Relaxed surfaces of Hf2Zr2O (P4/mmm)

Miller indices refer to the conventional cell with roughly a = 4.6 Å, c = 4.4 Å. A slab's termination, or an adsorbate's site, needn't be the most stable one. Unless it was free, the lattice is the bulk crystal's, which may come from another functional.

A (100) slab (4 Hf, 2 O and 4 Zr atoms), relaxed in RPBE with the first 5 atoms held:
10
Lattice="4.508 0 0 0 4.5963 0 0 0 21.8944" pbc="T T F"
O 2.254 0 6.065
Hf 0 0 6.401
Zr 2.254 2.298 6.366
Zr 2.254 0 8.548
Hf 0 2.298 8.548
O 2.254 0 10.795
Hf 0 0 10.923
Zr 2.254 2.298 10.896
Zr 2.254 0 13.074
Hf 0 2.298 13.056

A (100) slab (4 Hf, 2 O and 4 Zr atoms), relaxed in RPBE with the first 5 atoms held:
10
Lattice="4.508 0 0 0 4.5963 0 0 0 21.8944" pbc="T T F"
Zr 2.254 0 6.333
Hf 0 2.298 6.358
Hf 0 0 8.548
O 2.254 0 8.548
Zr 2.254 2.298 8.548
Zr 2.254 0 10.829
Hf 0 2.298 10.898
Hf 0 0 13.011
Zr 2.254 2.298 13.049
O 2.254 0 13.34

A (100) slab with H added as an adsorbate (1 H, 8 Hf, 4 O and 8 Zr atoms), relaxed in RPBE with the first 10 atoms held:
21
Lattice="4.508 4.5963 0 -4.508 4.5963 0 0 0 21.8944" pbc="T T F"
O -2.254 4.596 6.065
O 2.254 4.596 6.065
Hf 0 0 6.401
Zr -2.254 2.298 6.366
Zr 2.254 2.298 6.366
Hf 0 4.596 6.401
Hf 0 2.298 8.548
Zr -2.254 4.596 8.548
Zr 2.254 4.596 8.548
Hf 0 6.894 8.548
O -2.258 4.6 10.82
O 2.253 4.594 10.794
Zr -2.25 2.295 10.891
Hf -4.501 4.596 10.904
Hf 0.002 4.589 10.919
Zr -2.253 6.887 10.875
Hf -0.008 6.907 13.021
Hf -0.038 2.328 13.111
Zr -2.186 4.524 13.104
Zr 2.253 4.589 13.058
H -1.076 3.398 14.481

A (100) slab with H added as an adsorbate (1 H, 8 Hf, 4 O and 8 Zr atoms), relaxed in RPBE with the first 10 atoms held:
21
Lattice="4.508 4.5963 0 -4.508 4.5963 0 0 0 21.8944" pbc="T T F"
O -2.254 4.596 6.065
O 2.254 4.596 6.065
Hf 0 0 6.401
Zr -2.254 2.298 6.366
Zr 2.254 2.298 6.366
Hf 0 4.596 6.401
Hf 0 2.298 8.548
Zr -2.254 4.596 8.548
Zr 2.254 4.596 8.548
Hf 0 6.894 8.548
Zr -2.254 2.298 10.85
O -2.254 4.601 10.81
O 2.254 4.591 10.81
Hf 0 0 10.939
Zr 2.254 2.298 10.9
Hf 0 4.596 10.939
Hf -0.018 2.298 13.081
Zr -2.254 4.529 13.096
Zr 2.254 4.663 13.096
Hf 0.018 6.894 13.081
H 2.251 6.894 13.949

A (100) slab with H added as an adsorbate (1 H, 8 Hf, 4 O and 8 Zr atoms), relaxed in RPBE with the first 10 atoms held:
21
Lattice="4.508 4.5963 0 -4.508 4.5963 0 0 0 21.8944" pbc="T T F"
O -2.254 4.596 6.065
O 2.254 4.596 6.065
Hf 0 0 6.401
Zr -2.254 2.298 6.366
Zr 2.254 2.298 6.366
Hf 0 4.596 6.401
Hf 0 2.298 8.548
Zr -2.254 4.596 8.548
Zr 2.254 4.596 8.548
Hf 0 6.894 8.548
O -2.249 4.596 10.811
O 2.249 4.596 10.811
Hf 0 0 10.879
Zr -2.254 2.298 10.909
Zr 2.254 2.298 10.909
Hf 0 4.596 10.929
Hf 0 2.285 13.081
Zr -2.311 4.596 13.1
Zr 2.311 4.596 13.1
Hf 0 6.908 13.081
H 0 0 13.964

A (100) slab with H added as an adsorbate (1 H, 8 Hf, 4 O and 8 Zr atoms), relaxed in RPBE with the first 10 atoms held:
21
Lattice="4.508 4.5963 0 -4.508 4.5963 0 0 0 21.8944" pbc="T T F"
Zr -2.254 4.596 6.333
Zr 2.254 4.596 6.333
Hf 0 2.298 6.358
Hf 0 6.894 6.358
Hf 0 0 8.548
Zr -2.254 2.298 8.548
Zr 2.254 2.298 8.548
O -2.254 4.596 8.548
Hf 0 4.596 8.548
O 2.254 4.596 8.548
Zr -2.278 4.596 10.833
Zr 2.278 4.596 10.832
Hf 0 2.309 10.877
Hf 0 6.884 10.877
Zr -2.254 2.298 13.019
Zr 2.254 2.298 13.019
Hf 0 4.596 12.966
Hf 0 0 13.138
O -2.202 4.596 13.298
O 2.203 4.596 13.299
H -4.504 4.596 15.046
